Relaxed structures from a DFT study of the gas-phase ligand exchange Pt(acac)2 + SiH2Cl2 → Pt(acac)Cl + SiH2ClOC(CH3)(CHC(CH3)(O)); acac: acetylacetonate

They can include metastable forms and fragments. Learned potentials proposed many of the starting structures.

The products' complex (10 C, 2 Cl, 16 H, 4 O, 1 Pt and 1 Si atoms, singlet), relaxed in ωB97X-D3(BJ):
34
pbc="F F F"
Pt 1.28 -0.833 0.137
C 3.046 -0.078 -3.659
H 3.261 -0.715 -4.527
H 2.381 0.745 -3.96
H 3.982 0.374 -3.295
C 2.405 -0.846 -2.529
O 2.104 -0.119 -1.526
C 2.202 -2.229 -2.657
H 2.523 -2.691 -3.59
C 1.625 -3.072 -1.691
C 1.476 -4.545 -1.979
H 1.832 -4.813 -2.982
H 0.417 -4.827 -1.876
H 2.041 -5.115 -1.226
O 1.194 -2.72 -0.547
C -2.817 3.614 3.712
H -3.685 3.284 4.302
H -3.093 4.467 3.08
H -2.034 3.92 4.423
C -2.302 2.458 2.909
O -2.065 1.383 3.562
C -2.12 2.544 1.518
H -2.312 3.481 1
C -1.82 1.404 0.784
C -1.773 1.376 -0.704
H -2.355 0.517 -1.071
H -0.72 1.211 -0.986
H -2.139 2.311 -1.146
O -1.593 0.249 1.351
Cl 0.302 -1.673 2.071
Si -1.017 0.006 2.947
H 0.18 0.629 3.513
H -1.784 -1.005 3.687
Cl 1.376 1.308 0.956

An intermediate (10 C, 2 Cl, 16 H, 4 O, 1 Pt and 1 Si atoms, singlet), relaxed in ωB97X-D3(BJ):
34
pbc="F F F"
Pt -1.204 -0.061 -0.23
C 0.884 -0.011 -3.952
H 0.547 -0.028 -4.997
H 1.524 -0.885 -3.76
H 1.493 0.89 -3.781
C -0.268 -0.023 -2.979
O 0.089 0.006 -1.753
C -1.585 -0.064 -3.455
H -1.722 -0.083 -4.536
C -2.747 -0.083 -2.665
C -4.102 -0.122 -3.323
H -4.631 -1.031 -2.995
H -4.034 -0.112 -4.418
H -4.693 0.741 -2.98
O -2.795 -0.074 -1.392
C 3.077 -0.613 4.464
H 2.655 -0.448 5.468
H 3.417 -1.659 4.423
H 3.929 0.059 4.302
C 1.992 -0.423 3.442
O 0.985 -1.204 3.594
C 2.137 0.539 2.433
H 3.009 1.19 2.486
C 1.301 0.676 1.313
C 1.561 1.745 0.296
H 0.642 2.338 0.169
H 2.389 2.396 0.598
H 1.776 1.278 -0.675
O 0.314 -0.122 1.133
Cl -2.576 -0.247 1.612
Si -0.675 -0.933 2.975
H -0.589 0.527 3.227
H -1.476 -1.438 4.112
Cl -0.622 -2.721 1.844
